Relaxed surfaces of DyMo2Fe10 (Immm)

Miller indices refer to the conventional cell with roughly a = 4.7 Å, b = 8.5 Å, c = 8.6 Å. A slab's termination, or an adsorbate's site, needn't be the most stable one. Unless it was free, the lattice is the bulk crystal's, which may come from another functional.

A (011) slab (2 Dy, 20 Fe and 4 Mo atoms, net moment 48.9 μB), relaxed in r2SCAN with the first 11 atoms held:
26
Lattice="4.8389 0 0 2.4195 6.0469 0 0 0 26.2089" pbc="T T F"
Fe 1.21 0.024 10.693
Fe 3.629 0.024 10.693
Mo 4.839 3.882 11.522
Fe 2.419 2.174 11.573
Fe 2.419 4.694 12.327
Fe 4.839 1.262 12.492
Dy 2.419 0.047 13.717
Fe 3.629 3.071 13.717
Fe 6.049 3.071 13.717
Fe 2.419 4.879 14.941
Fe 4.839 1.448 15.106
Fe 3.621 3.076 7.707
Fe 6.057 3.076 7.707
Dy 2.419 6.045 7.78
Fe 2.419 1.377 9.03
Fe 4.839 4.816 8.961
Mo 4.839 2.208 9.847
Fe 2.419 3.921 9.802
Mo 2.419 2.33 15.899
Fe 4.839 3.939 15.874
Fe 1.226 0.054 16.732
Fe 3.613 0.054 16.732
Fe 4.839 2.151 17.619
Mo 2.419 3.878 17.619
Fe 4.839 4.625 18.313
Fe 2.419 1.384 18.443

A (001) slab (3 Dy, 30 Fe and 6 Mo atoms, net moment 71.7 μB), relaxed in r2SCAN with the first 13 atoms held:
39
Lattice="4.8389 0 0 0 8.518 0 0 0 27.0412" pbc="T T F"
Dy 0 0 11.963
Fe 2.419 1.725 11.963
Fe 0 3.02 11.963
Fe 0 5.498 11.963
Fe 2.419 6.793 11.963
Mo 2.419 4.259 13.139
Fe 2.419 0 13.935
Fe 1.21 2.129 14.109
Fe 3.629 2.129 14.109
Fe 1.21 6.388 14.109
Fe 3.629 6.388 14.109
Fe 0 4.259 14.282
Mo 0 0 15.079
Fe 2.419 1.191 7.793
Fe 0 2.379 7.755
Dy 2.419 4.259 7.828
Fe 0 6.139 7.755
Fe 2.419 7.327 7.793
Mo 0 0 8.652
Fe 0 4.259 9.605
Fe 1.2 2.109 9.832
Fe 3.639 2.109 9.832
Fe 1.2 6.409 9.832
Fe 3.639 6.409 9.832
Fe 2.419 0 9.98
Mo 2.419 4.259 10.801
Fe 0 2.471 16.24
Dy 2.419 4.259 16.215
Fe 0 6.047 16.24
Fe 2.419 1.234 16.259
Fe 2.419 7.284 16.259
Mo 0 0 17.527
Fe 0 4.259 18.069
Fe 1.246 2.227 18.344
Fe 3.593 2.227 18.344
Fe 1.246 6.291 18.344
Fe 3.593 6.291 18.344
Fe 2.419 0 18.523
Mo 2.419 4.259 19.33

A (010) slab (3 Dy, 30 Fe and 6 Mo atoms, net moment 73.2 μB), relaxed in r2SCAN with the first 13 atoms held:
39
Lattice="4.8389 0 0 0 8.585 0 0 0 26.8779" pbc="T T F"
Fe 2.419 4.293 11.929
Fe 2.419 0 12.415
Fe 1.21 2.146 12.819
Fe 3.629 2.146 12.819
Fe 1.21 6.439 12.819
Fe 3.629 6.439 12.819
Fe 0 4.293 13.224
Fe 0 0 13.71
Mo 2.419 1.176 14.949
Fe 0 2.32 14.949
Dy 2.419 4.293 14.949
Fe 0 6.265 14.949
Mo 2.419 7.409 14.949
Fe 0 0 7.773
Fe 0 4.293 8.215
Fe 1.182 2.064 8.56
Fe 3.657 2.064 8.56
Fe 1.182 6.521 8.56
Fe 3.657 6.521 8.56
Fe 2.419 0 9.033
Fe 2.419 4.293 9.408
Dy 0 0 10.725
Fe 2.419 1.985 10.682
Mo 0 3.11 10.68
Mo 0 5.475 10.68
Fe 2.419 6.6 10.682
Fe 0 0 16.18
Fe 0 4.293 16.677
Fe 1.217 2.154 17.087
Fe 3.622 2.154 17.087
Fe 1.217 6.431 17.087
Fe 3.622 6.431 17.087
Fe 2.419 0 17.411
Fe 2.419 4.293 18.143
Dy 0 0 19.113
Mo 0 3.151 19.135
Mo 0 5.434 19.135
Fe 2.419 1.955 19.214
Fe 2.419 6.63 19.214

A (101) slab (3 Dy, 30 Fe and 6 Mo atoms, net moment 73.8 μB), relaxed in r2SCAN with the first 13 atoms held:
39
Lattice="6.513 0 0 -0.9428 6.4444 0 0 0 26.8473" pbc="T T F"
Dy 0 0 11.885
Fe 3.256 0 11.885
Fe 1.975 2.285 11.885
Fe -0.471 3.222 11.885
Fe 3.595 4.16 11.885
Fe 4.314 1.901 13.024
Mo 1.111 4.669 13.416
Fe 2.358 0.777 13.993
Fe 0.229 2.082 13.993
Fe 5.143 3.999 13.993
Fe 3.543 5.916 13.993
Mo 2.662 3.329 14.571
Fe -0.541 6.097 14.962
Fe 1.294 1.675 7.65
Dy 0.897 4.854 7.686
Fe 4.101 4.922 7.65
Fe 3.747 0.758 7.893
Fe 5.362 2.627 7.893
Fe 6.095 0.361 8.789
Mo 2.918 3.107 9.131
Fe 1.99 0.475 9.758
Fe 0.448 2.437 9.79
Fe 5.388 4.406 9.758
Fe 3.223 5.649 9.79
Mo 4.417 1.812 10.401
Fe 1.265 4.536 10.743
Dy 4.725 1.545 16.108
Fe 1.465 1.558 16.116
Fe 0.18 3.838 16.096
Fe 4.241 4.769 16.116
Fe 1.799 5.711 16.096
Fe 2.566 3.411 17.328
Mo -0.624 6.168 17.626
Fe 2.673 1.037 18.226
Fe 0.468 2.322 18.184
Fe 4.931 3.649 18.226
Fe 3.34 5.645 18.184
Mo 0.928 4.828 18.644
Fe 5.039 1.274 19.114

A (110) slab (3 Dy, 30 Fe and 6 Mo atoms, net moment 73.9 μB), relaxed in r2SCAN with the first 13 atoms held:
39
Lattice="6.513 0 0 0.8548 6.4566 0 0 0 26.7106" pbc="T T F"
Fe 5.341 4.68 11.877
Fe 1.975 1.731 12.117
Fe 4.314 0.696 12.729
Fe 6.042 2.441 12.729
Fe 1.256 4.185 12.729
Fe 3.212 5.669 12.729
Fe 3.595 3.151 13.342
Fe 0.229 0.201 13.581
Mo 2.662 0.768 14.833
Fe 5.143 1.653 14.833
Mo 1.111 2.538 14.833
Fe 2.314 4.881 14.833
Dy 5.57 4.881 14.833
Fe 7.364 6.454 7.723
Fe 3.673 3.219 8.116
Fe 4.286 0.701 8.495
Fe 6.089 2.291 8.525
Fe 1.258 4.157 8.495
Fe 3.07 5.735 8.525
Fe 5.365 4.701 9.202
Fe 2.013 1.764 9.263
Dy 0.021 0.019 10.624
Fe 3.266 0.015 10.607
Mo 4.454 2.331 10.639
Fe 0.444 3.236 10.607
Mo 2.896 4.109 10.639
Fe 3.55 3.111 16.113
Fe 0.184 0.161 16.279
Fe 4.209 0.853 16.942
Fe 5.933 2.635 16.942
Fe 1.398 4.06 16.942
Fe 3.391 5.536 16.942
Fe 1.784 1.564 17.538
Fe 5.728 5.019 17.82
Mo 5.828 0.904 18.858
Mo 1.662 5.659 18.858
Fe 3.285 0.063 19.084
Fe 0.494 3.248 19.084
Dy 3.674 3.219 19.055

A (100) slab (5 Dy, 50 Fe and 10 Mo atoms, net moment 125.4 μB), relaxed in r2SCAN with the first 26 atoms held:
65
Lattice="8.518 0 0 0 8.585 0 0 0 26.2276" pbc="T T F"
Fe 2.129 2.146 11.299
Fe 6.388 2.146 11.299
Fe 2.129 6.439 11.299
Fe 6.388 6.439 11.299
Fe 1.725 0 12.509
Fe 6.793 0 12.509
Mo 4.259 1.176 12.509
Fe 0 1.973 12.509
Fe 1.239 4.293 12.509
Dy 4.259 4.293 12.509
Fe 7.279 4.293 12.509
Fe 0 6.612 12.509
Mo 4.259 7.409 12.509
Fe 2.129 2.146 13.719
Fe 6.388 2.146 13.719
Fe 2.129 6.439 13.719
Fe 6.388 6.439 13.719
Dy 0 0 14.928
Fe 3.02 0 14.928
Fe 5.498 0 14.928
Fe 4.259 2.32 14.928
Mo 0 3.116 14.928
Fe 2.534 4.293 14.928
Fe 5.984 4.293 14.928
Mo 0 5.469 14.928
Fe 4.259 6.265 14.928
Fe 1.665 0 7.603
Fe 6.853 0 7.603
Fe 0 1.946 7.634
Fe 0 6.639 7.634
Dy 4.259 4.293 7.748
Mo 4.259 1.082 7.798
Mo 4.259 7.504 7.798
Fe 1.192 4.293 7.926
Fe 7.326 4.293 7.926
Fe 2.118 2.119 8.813
Fe 6.4 2.119 8.813
Fe 2.118 6.466 8.813
Fe 6.4 6.466 8.813
Dy 0 0 10.071
Fe 3.003 0 10.092
Fe 5.515 0 10.092
Fe 4.259 2.326 10.092
Mo 0 3.107 10.131
Fe 2.562 4.293 10.091
Fe 5.956 4.293 10.091
Mo 0 5.478 10.131
Fe 4.259 6.259 10.092
Fe 2.116 2.13 16.161
Fe 6.402 2.13 16.161
Fe 2.116 6.455 16.161
Fe 6.402 6.455 16.161
Fe 1.25 4.293 17.199
Fe 7.268 4.293 17.199
Mo 4.259 1.162 17.276
Mo 4.259 7.424 17.276
Fe 0 1.982 17.413
Dy 4.259 4.293 17.369
Fe 0 6.603 17.413
Fe 1.685 0 17.47
Fe 6.833 0 17.47
Fe 2.192 2.258 18.524
Fe 6.326 2.258 18.524
Fe 2.192 6.327 18.524
Fe 6.326 6.327 18.524

A (112) slab (4 Dy, 40 Fe and 8 Mo atoms, net moment 99 μB), relaxed in r2SCAN with the first 21 atoms held:
52
Lattice="6.513 0 0 2.7404 9.041 0 0 0 27.1876" pbc="T T F"
Fe 6.336 5.361 11.549
Fe 2.027 0.516 11.72
Mo 7.2 8.184 11.791
Fe 6.112 1.127 12.493
Dy 1.798 3.34 12.614
Fe 5.054 3.34 12.614
Fe 3.168 7.86 12.614
Fe 3.997 5.553 12.736
Mo 5.649 7.537 13.438
Fe 8.081 6.164 13.508
Fe 3.772 1.319 13.679
Fe 1.326 0.49 14.117
Fe 5.953 5.01 14.117
Fe 8.133 8.701 14.554
Fe 3.824 3.856 14.725
Mo 6.257 2.483 14.795
Fe 1.396 4.467 15.498
Fe 2.225 2.16 15.619
Dy 3.595 6.68 15.619
Fe 6.852 6.68 15.619
Fe 5.794 8.893 15.74
Fe 3.041 3.829 7.9
Fe 6.978 2.864 8.101
Fe 5.061 7.302 8.147
Fe 4.543 2.16 8.704
Mo 5.392 4.825 8.763
Fe 2.988 6.157 8.768
Fe 7.054 6.829 9.477
Fe 3.218 0.002 9.552
Fe 7.88 4.513 9.649
Dy 2.74 8.996 9.575
Fe 2.212 2.219 9.694
Fe 6.321 2.766 10.505
Mo 3.93 4.231 10.499
Fe 4.723 7.044 10.653
Fe 4.152 1.655 11.11
Fe 2.278 6.191 11.11
Mo 4.708 1.825 16.449
Fe 0.643 0.465 16.564
Fe 5.559 4.653 16.641
Fe 3.11 3.868 17.092
Fe 7.75 8.364 17.163
Fe 7.192 3 17.572
Fe 5.597 7.192 17.736
Mo 7.906 5.783 17.811
Fe 4.001 5.559 18.549
Fe 3.204 7.862 18.452
Dy 2.74 1.017 18.591
Fe 6.016 1.106 18.625
Fe 4.788 3.225 18.699
Mo 6.422 4.925 19.302
Fe 2.416 3.872 19.398

A (013) slab (4 Dy, 40 Fe and 8 Mo atoms, net moment 96.7 μB), relaxed in r2SCAN with the first 20 atoms held:
52
Lattice="4.8389 0 0 2.4195 13.4788 0 0 0 25.7961" pbc="T T F"
Mo 4.839 9.816 11.103
Dy 2.419 5.404 11.344
Fe 3.629 12.144 11.344
Fe 6.049 12.144 11.344
Mo 4.839 0.992 11.586
Fe 4.839 3.769 11.894
Fe 2.419 10.18 12.187
Fe 2.419 2.542 12.306
Fe 3.629 8.106 12.701
Fe 6.049 8.106 12.701
Fe 2.419 0.192 13.095
Fe 4.839 6.033 13.215
Fe 2.419 12.444 13.508
Mo 4.839 1.742 13.816
Fe 1.21 4.069 14.057
Fe 3.629 4.069 14.057
Dy 4.839 10.809 14.057
Mo 2.419 6.397 14.298
Fe 2.419 9.173 14.606
Fe 2.419 2.106 14.9
Fe 4.839 3.085 7.785
Fe 2.419 8.897 7.918
Fe 2.419 1.874 8.09
Mo 2.419 4.376 8.348
Dy 4.839 0.095 8.706
Fe 1.253 6.764 8.665
Fe 3.586 6.764 8.665
Mo 4.839 9.155 8.857
Fe 4.839 11.758 9.193
Fe 4.839 4.858 9.447
Fe 2.419 10.67 9.59
Fe 1.211 2.749 9.995
Fe 3.628 2.749 9.995
Fe 2.419 0.621 10.43
Fe 2.419 8.321 10.403
Fe 4.839 7.069 10.774
Fe 4.839 7.93 15.011
Fe 1.213 0.003 15.406
Fe 3.626 0.003 15.406
Fe 4.839 5.573 15.789
Fe 2.419 11.398 15.957
Fe 2.419 4.378 16.179
Mo 2.419 7.152 16.593
Dy 4.839 2.696 16.714
Fe 3.663 9.516 16.712
Fe 6.014 9.516 16.712
Mo 4.839 11.862 17.063
Fe 2.419 0.927 17.281
Fe 4.839 7.501 17.586
Fe 2.419 13.165 17.62
Fe 1.163 5.314 18.007
Fe 3.676 5.314 18.007

A (103) slab (5 Dy, 50 Fe and 10 Mo atoms, net moment 119.6 μB), relaxed in r2SCAN with the first 24 atoms held:
65
Lattice="8.518 0 0 -4.259 8.4327 0 0 0 26.8908" pbc="T T F"
Dy 0 0 11.365
Fe 3.02 0 11.365
Fe 5.498 0 11.365
Fe -2.129 4.216 11.365
Fe 2.129 4.216 11.365
Mo 4.259 2.681 11.584
Fe 4.259 5.346 11.831
Fe 1.725 2.083 12.596
Fe 6.793 2.083 12.596
Fe -2.129 6.299 12.596
Fe 2.129 6.299 12.596
Fe 0 7.252 13.361
Mo 4.259 1.484 13.609
Dy 0 4.165 13.828
Fe 3.02 4.165 13.828
Fe 5.498 4.165 13.828
Fe -2.129 8.381 13.828
Fe 2.129 8.381 13.828
Mo 4.259 6.846 14.047
Fe 0 1.078 14.294
Fe 2.129 2.031 15.06
Fe 6.388 2.031 15.06
Fe -1.725 6.248 15.06
Fe 1.725 6.248 15.06
Fe -2.132 6.245 7.731
Fe 2.132 6.245 7.731
Fe 2.367 2.18 7.777
Fe 6.151 2.18 7.777
Fe 4.259 7.338 8.463
Mo 0 1.823 8.632
Fe 2.075 0.03 8.906
Fe 6.443 0.03 8.906
Dy 4.259 4.223 8.964
Fe -1.233 4.29 8.997
Fe 1.233 4.29 8.997
Mo 0 6.924 9.01
Fe 4.259 1.175 9.293
Fe 2.127 2.11 10.139
Fe 6.391 2.11 10.139
Fe -2.557 6.345 10.111
Fe 2.557 6.345 10.111
Fe 0 3.082 10.903
Mo 0 5.802 11.106
Fe 4.259 2.943 15.92
Mo 4.259 5.635 16.065
Fe 2.124 4.111 16.29
Fe 6.394 4.111 16.29
Fe -2.997 8.32 16.291
Fe 2.997 8.32 16.291
Dy 0 8.356 16.276
Mo 0 2.459 16.51
Fe 0 5.244 16.685
Fe 2.43 1.995 17.6
Fe 6.088 1.995 17.6
Fe -2.094 6.209 17.562
Fe 2.094 6.209 17.562
Fe 4.259 7.254 18.157
Mo 0 1.349 18.557
Fe -1.184 4.021 18.596
Fe 1.184 4.021 18.596
Dy 4.259 4.254 18.655
Fe -1.968 8.263 18.733
Fe 1.968 8.263 18.733
Fe 4.259 1.183 18.982
Mo 0 6.541 18.965

A (130) slab (5 Dy, 50 Fe and 10 Mo atoms, net moment 124.2 μB), relaxed in r2SCAN with the first 24 atoms held:
65
Lattice="8.585 0 0 4.2925 8.4157 0 0 0 26.6233" pbc="T T F"
Fe 2.146 2.121 11.607
Fe 6.439 2.121 11.607
Fe 6.265 6.329 11.607
Fe 10.905 6.329 11.607
Fe 8.585 2.96 12.568
Fe 8.585 5.702 12.675
Dy 0 0 12.831
Mo 3.116 0 12.831
Mo 5.469 0 12.831
Fe 2.146 4.208 12.831
Fe 6.439 4.208 12.831
Fe 4.293 2.714 12.987
Fe 4.293 5.456 13.094
Fe 1.973 2.087 14.056
Fe 6.612 2.087 14.056
Fe 6.439 6.295 14.056
Fe 10.731 6.295 14.056
Fe 8.585 7.133 15.017
Fe 4.293 1.46 15.124
Mo 3.116 4.174 15.28
Mo 5.469 4.174 15.28
Dy 8.585 4.174 15.28
Fe 6.439 8.381 15.28
Fe 10.731 8.381 15.28
Fe 4.293 2.915 7.838
Fe 2.266 4.265 7.893
Fe 6.319 4.265 7.893
Fe 4.293 5.831 7.854
Mo 1.086 0.165 8.059
Mo 7.499 0.165 8.059
Dy 8.585 8.314 8.073
Fe 8.585 2.857 8.174
Fe 8.585 5.375 8.304
Fe 2.353 2.165 9.122
Fe 6.232 2.165 9.122
Fe 6.42 6.349 9.086
Fe 10.75 6.349 9.086
Fe 4.293 7.195 10.146
Fe 8.585 1.595 10.253
Fe 2.15 0.031 10.388
Fe 6.435 0.031 10.388
Dy 4.293 4.233 10.419
Mo 7.394 4.254 10.385
Mo 9.776 4.254 10.385
Fe 8.585 6.937 10.543
Fe 4.293 1.282 10.616
Fe 4.293 6.867 15.447
Fe 8.585 1.206 15.522
Fe 2.148 2.082 16.508
Fe 6.437 2.082 16.508
Fe 6.63 6.241 16.518
Fe 10.54 6.241 16.518
Fe 4.293 2.964 17.482
Fe 4.293 5.611 17.62
Dy 4.293 0.011 17.704
Mo 5.451 8.333 17.651
Mo 11.72 8.333 17.651
Fe 6.526 4.156 17.761
Fe 10.644 4.156 17.761
Fe 8.585 2.562 17.881
Fe 8.585 5.506 17.889
Fe 2.263 2.003 18.873
Fe 6.322 2.003 18.873
Fe 6.428 6.313 18.903
Fe 10.742 6.313 18.903
